Relaxed structures: C2/m NbSb2(20-1) on Fm-3m Cu(110)

3 cells of NbSb2(20-1) on 9 of Cu(110), with [112] along [1-10]; the film is strained by +1.3% and −0.2% in the plane and −0.1% along its normal. The learned potential PET-MAD placed the film on the substrate, for up to three pairs of terminations. DFT then relaxed up to 6 Å on each side of the interface, with the rest of the substrate held and the rest of the film rigid, and the same atoms of each slab alone.

The strained slab of C2/m NbSb2(20-1) alone (18 Nb and 36 Sb atoms), relaxed in r2SCAN+rVV10:
54
Lattice="-7.5718 0 0 -2.5239 -10.7081 0 0 0 26.88" pbc="T T F"
Sb -6.35 -9.443 6.875
Sb -5.509 -5.873 6.875
Sb -4.668 -2.304 6.875
Sb -2.745 -8.467 7.052
Sb -1.904 -4.897 7.052
Sb -1.063 -1.328 7.052
Nb -7.862 -7.178 7.881
Nb -7.021 -3.609 7.881
Nb -6.18 -0.04 7.881
Nb -5.067 -7.876 8.961
Nb -4.226 -4.307 8.961
Nb -3.384 -0.738 8.961
Sb -3.426 -10.164 9.464
Sb -2.584 -6.595 9.464
Sb -1.743 -3.026 9.464
Sb -7.479 -9.17 9.931
Sb -6.638 -5.601 9.931
Sb -5.796 -2.031 9.931
Sb -5.23 -7.824 11.916
Sb -4.389 -4.255 11.916
Sb -3.548 -0.685 11.916
Sb -2.569 -10.402 12.235
Sb -1.727 -6.833 12.235
Sb -0.886 -3.264 12.235
Nb -7.679 -9.109 12.868
Nb -6.838 -5.539 12.868
Nb -5.997 -1.97 12.868
Nb -4.802 -9.824 14.018
Nb -3.961 -6.254 14.018
Nb -3.12 -2.685 14.018
Sb -2.345 -8.537 14.65
Sb -1.504 -4.968 14.65
Sb -0.662 -1.398 14.65
Sb -6.412 -7.541 14.971
Sb -5.57 -3.972 14.971
Sb -4.729 -0.402 14.971
Sb -4.982 -9.773 16.945
Sb -4.14 -6.204 16.945
Sb -3.299 -2.634 16.945
Sb -9.042 -8.778 17.33
Sb -8.201 -5.208 17.33
Sb -7.36 -1.639 17.33
Nb -6.586 -7.489 17.877
Nb -5.745 -3.919 17.877
Nb -4.904 -0.35 17.877
Nb -3.732 -8.2 18.965
Nb -2.89 -4.631 18.965
Nb -2.049 -1.061 18.965
Sb -9.679 -10.489 19.774
Sb -8.837 -6.92 19.774
Sb -7.996 -3.35 19.774
Sb -6.103 -9.501 20.024
Sb -5.262 -5.931 20.024
Sb -4.421 -2.362 20.024
